Relaxed structures from a DFT study of CH2CHCH adsorbed on Hf/N-terminated HfN(100)

They can include metastable forms and reference structures, such as a clean host or a free molecule. Learned potentials proposed many of the starting structures, and made any amorphous part.

A slab (C3H4Hf40N40), relaxed in rev-vdW-DF2 with the first 40 atoms held:
87
Lattice="10.1277 0 0 0 10.1277 0 0 0 25" pbc="T T F"
N 0.01 0 6
Hf 5.074 0 6
N 3.048 1.013 6
Hf 8.112 1.013 6
Hf 1.023 2.026 6
N 6.087 2.026 6
Hf 4.061 3.038 6
N 9.125 3.038 6
N 2.035 4.051 6
Hf 7.099 4.051 6
Hf 0.01 5.064 6
N 5.074 5.064 6
Hf 3.048 6.077 6
N 8.112 6.077 6
N 1.023 7.089 6
Hf 6.087 7.089 6
N 4.061 8.102 6
Hf 9.125 8.102 6
Hf 2.035 9.115 6
N 7.099 9.115 6
Hf 0.01 0 8.265
N 5.074 0 8.265
Hf 3.048 1.013 8.265
N 8.112 1.013 8.265
N 1.023 2.026 8.265
Hf 6.087 2.026 8.265
N 4.061 3.038 8.265
Hf 9.125 3.038 8.265
Hf 2.035 4.051 8.265
N 7.099 4.051 8.265
N 0.01 5.064 8.265
Hf 5.074 5.064 8.265
N 3.048 6.077 8.265
Hf 8.112 6.077 8.265
Hf 1.023 7.089 8.265
N 6.087 7.089 8.265
Hf 4.061 8.102 8.265
N 9.125 8.102 8.265
N 2.035 9.115 8.265
Hf 7.099 9.115 8.265
Hf 8.108 1.016 10.529
Hf 1.046 2.011 10.528
Hf 4.045 3.013 10.524
Hf 7.097 4.053 10.53
Hf 0.011 5.059 10.53
Hf 3.061 6.099 10.527
Hf 6.066 7.101 10.526
Hf 9.13 8.1 10.527
Hf 2.073 9.13 10.527
Hf 5.035 10.117 10.521
N 3.048 1.011 10.57
N 6.078 2.017 10.57
N 9.13 3.034 10.556
N 2.039 4.055 10.564
N 5.069 5.057 10.566
N 8.106 6.08 10.552
N 1.031 7.098 10.56
N 4.062 8.105 10.578
N 7.091 9.119 10.563
N 0.018 10.123 10.565
Hf 10.125 0 12.712
Hf 6.087 2.022 12.719
Hf 9.116 3.04 12.708
Hf 2.026 4.056 12.709
Hf 5.081 5.061 12.71
Hf 8.117 6.074 12.706
Hf 1.012 7.084 12.705
Hf 7.11 9.112 12.708
N 5.093 10.119 12.744
N 1.02 2.024 12.836
N 4.059 3.046 12.813
N 3.046 6.077 12.838
N 6.09 7.091 12.832
N 2.022 9.118 12.781
N 8.107 1.011 12.856
N 7.092 4.052 12.859
N 0.011 5.058 12.859
Hf 4.075 8.104 12.948
N 9.129 8.1 12.853
Hf 3.045 1.014 13.005
C 3.437 0.845 15.188
H 2.856 8.089 15.233
C 3.906 8.466 15.234
H 3.484 1.739 15.835
C 3.92 9.843 15.791
H 4.47 7.765 15.874
H 4.37 9.932 16.796

A slab (C3H4Hf40N40), relaxed in rev-vdW-DF2 with the first 40 atoms held:
87
Lattice="10.1277 0 0 0 10.1277 0 0 0 25" pbc="T T F"
N 0.01 0 6
Hf 5.074 0 6
N 3.048 1.013 6
Hf 8.112 1.013 6
Hf 1.023 2.026 6
N 6.087 2.026 6
Hf 4.061 3.038 6
N 9.125 3.038 6
N 2.035 4.051 6
Hf 7.099 4.051 6
Hf 0.01 5.064 6
N 5.074 5.064 6
Hf 3.048 6.077 6
N 8.112 6.077 6
N 1.023 7.089 6
Hf 6.087 7.089 6
N 4.061 8.102 6
Hf 9.125 8.102 6
Hf 2.035 9.115 6
N 7.099 9.115 6
Hf 0.01 0 8.265
N 5.074 0 8.265
Hf 3.048 1.013 8.265
N 8.112 1.013 8.265
N 1.023 2.026 8.265
Hf 6.087 2.026 8.265
N 4.061 3.038 8.265
Hf 9.125 3.038 8.265
Hf 2.035 4.051 8.265
N 7.099 4.051 8.265
N 0.01 5.064 8.265
Hf 5.074 5.064 8.265
N 3.048 6.077 8.265
Hf 8.112 6.077 8.265
Hf 1.023 7.089 8.265
N 6.087 7.089 8.265
Hf 4.061 8.102 8.265
N 9.125 8.102 8.265
N 2.035 9.115 8.265
Hf 7.099 9.115 8.265
Hf 8.108 0.998 10.52
Hf 1.042 2.018 10.538
Hf 4.045 3.016 10.533
Hf 7.105 4.061 10.525
Hf 0.011 5.057 10.536
Hf 3.053 6.082 10.53
Hf 6.082 7.12 10.534
Hf 9.104 8.107 10.525
Hf 2.056 9.128 10.521
Hf 5.067 10.122 10.489
N 3.052 1.006 10.609
N 6.086 2.028 10.56
N 9.127 3.026 10.559
N 2.039 4.05 10.564
N 5.076 5.066 10.572
N 8.106 6.087 10.554
N 1.021 7.098 10.567
N 4.06 8.104 10.593
N 7.097 9.122 10.579
N 0.013 10.123 10.568
N 5.128 0.043 12.613
Hf 0.003 0.004 12.712
Hf 6.101 2.038 12.702
Hf 9.122 3.052 12.705
Hf 2.035 4.035 12.723
Hf 5.072 5.075 12.715
Hf 8.115 6.075 12.71
Hf 1.022 7.074 12.707
N 1.961 9.095 12.739
N 8.123 1.021 12.817
N 6.086 7.087 12.831
Hf 4.04 8.138 12.838
N 9.111 8.108 12.844
N 1.037 2.009 12.854
N 4.067 3.022 12.858
N 7.098 4.057 12.854
N 0.013 5.06 12.864
N 3.048 6.082 12.863
Hf 7.057 9.124 12.911
Hf 3.111 0.932 12.964
C 3.678 9.707 14.814
C 6.265 9.606 15.117
H 6.363 0.583 15.155
H 2.807 9.193 15.269
C 4.871 9.173 15.308
H 6.93 9.185 15.888
H 4.781 8.302 15.982

A slab (C3H4Hf40N40), relaxed in rev-vdW-DF2 with the first 40 atoms held:
87
Lattice="10.1277 0 0 0 10.1277 0 0 0 25" pbc="T T F"
N 0.01 0 6
Hf 5.074 0 6
N 3.048 1.013 6
Hf 8.112 1.013 6
Hf 1.023 2.026 6
N 6.087 2.026 6
Hf 4.061 3.038 6
N 9.125 3.038 6
N 2.035 4.051 6
Hf 7.099 4.051 6
Hf 0.01 5.064 6
N 5.074 5.064 6
Hf 3.048 6.077 6
N 8.112 6.077 6
N 1.023 7.089 6
Hf 6.087 7.089 6
N 4.061 8.102 6
Hf 9.125 8.102 6
Hf 2.035 9.115 6
N 7.099 9.115 6
Hf 0.01 0 8.265
N 5.074 0 8.265
Hf 3.048 1.013 8.265
N 8.112 1.013 8.265
N 1.023 2.026 8.265
Hf 6.087 2.026 8.265
N 4.061 3.038 8.265
Hf 9.125 3.038 8.265
Hf 2.035 4.051 8.265
N 7.099 4.051 8.265
N 0.01 5.064 8.265
Hf 5.074 5.064 8.265
N 3.048 6.077 8.265
Hf 8.112 6.077 8.265
Hf 1.023 7.089 8.265
N 6.087 7.089 8.265
Hf 4.061 8.102 8.265
N 9.125 8.102 8.265
N 2.035 9.115 8.265
Hf 7.099 9.115 8.265
Hf 8.124 0.988 10.501
Hf 0.998 2.009 10.517
Hf 4.053 3.043 10.519
Hf 7.111 4.042 10.523
Hf 0.008 5.053 10.523
N 5.089 5.061 10.548
Hf 3.062 6.085 10.529
Hf 6.095 7.106 10.533
Hf 9.117 8.137 10.526
Hf 2.011 9.129 10.542
Hf 5.093 10.109 10.524
N 3.049 1.014 10.57
N 6.086 2.022 10.555
N 9.125 3.03 10.595
N 2.028 4.046 10.558
N 8.115 6.083 10.57
N 1.019 7.09 10.571
N 4.058 8.11 10.565
N 7.101 9.115 10.595
N 0.014 10.126 10.626
N 8.035 1.036 12.65
Hf 3.047 1.006 12.713
N 1.089 2.035 12.735
Hf 6.063 2.04 12.698
Hf 2.053 4.062 12.7
Hf 5.069 5.063 12.7
Hf 8.111 6.049 12.708
Hf 1.036 7.096 12.712
N 9.163 8.033 12.723
Hf 4.073 8.091 12.718
N 5.068 0.003 12.848
Hf 9.129 2.989 12.825
N 7.097 4.048 12.847
N 0.012 5.05 12.848
N 2.017 9.12 12.849
N 4.053 3.036 12.85
N 3.052 6.084 12.864
N 6.109 7.101 12.857
Hf 7.131 9.155 12.932
Hf 10.031 0.081 13
C 8.368 9.463 14.857
C 9.342 1.707 14.952
H 8.351 2.222 14.987
H 8.588 8.484 15.324
C 9.236 0.302 15.368
H 10.092 2.26 15.536
H 9.955 0.004 16.146
